Computed properties of BaBi2Te4 (R-3m)

BaBi2Te4 was derived from CaBi2S4 (R-3m; itself a constructed crystal) by replacing Ca by Ba, then replacing S by Te.

We optimised the atoms and lattice with plane-wave r2SCAN+rVV10 in our DFT code, keeping the symmetry. We then ran the hybrid HSE06 (our DFT code) and the hybrid HSE12 (VASP) on the result. For comparison we relaxed it with rVV10 (our DFT code).

Computing times, on virtual CPUs of a shared AMD EPYC server
Method | k-points | One run
r2SCAN+rVV10 (our DFT code) | 6×6×6 | 59 s on 1 CPU
r2SCAN+rVV10 (VASP) | 6×6×6 | not given
rVV10 (our DFT code) | 6×6×6 | 33 s on 1 CPU
HSE06 (our DFT code) | 4×4×4 | 64 s on 2 CPUs
HSE12 (VASP) | 4×4×4 | not given
One run is the wall time to compute the 7-atom cell from scratch, at fixed geometry with those k-points, plus any analysis of its bands, orbitals and charges, which differs between methods.

Spin-orbit coupling is left out of the properties listed below, though the crystal holds Bi and Te. HSE12 is a refit of the screened hybrid HSE06, with more exact exchange.

The crystal is trigonal (R-3m). Its primitive cell in fractional coordinates:
a, b, c = 4.538, 4.538, 14.808 Å; α, β, γ = 90°, 98.81°, 120°
Te 0.2672 0.1336 0.4008
Te 0.7328 0.8664 0.5992
Te 0.5655 0.2828 0.8483
Te 0.4345 0.7172 0.1517
Ba 0 0 0
Bi 0.8592 0.4296 0.2888
Bi 0.1408 0.5704 0.7112

Ba has 6 Te at 3.43 Å; Bi has 6 Te at 3.09 to 3.29 Å.

Band gap (eV): r2SCAN+rVV10 gives 0.78, HSE06 gives 1.01, rVV10 gives 0.43, HSE12 gives 1.16
Formation energy (eV/atom): r2SCAN+rVV10 gives −0.732, rVV10 gives −0.632
Volume per atom (Å³): r2SCAN+rVV10 gives 37.13, rVV10 gives 38.29
Bulk modulus (GPa): rVV10 gives 33
Harmonic-mean electron mass (m_e): r2SCAN+rVV10 gives 0.172, rVV10 gives 0.128
Harmonic-mean hole mass (m_e): r2SCAN+rVV10 gives 0.33, rVV10 gives 0.25

In r2SCAN+rVV10 the gap is direct; the valence edge is mainly Te p; the conduction edge is mainly Bi p and Te s. mBJ in the program VASP has no result, as it failed a test of convergence. The cohesive energies that follow leave out zero-point motion and spin-orbit coupling. Auxiliary-field quantum Monte Carlo (AFQMC, in our DFT code with VASP) gives a cohesive energy of 3.08 ± 0.11 eV/atom at the r2SCAN+rVV10 geometry, while PBEsol gives 3.35, r2SCAN gives 2.97, Hartree-Fock gives 1.09 and the RPA on Hartree-Fock's orbitals gives 2.60.

At 0 K, r2SCAN+rVV10 finds no imaginary vibration at the zone centre.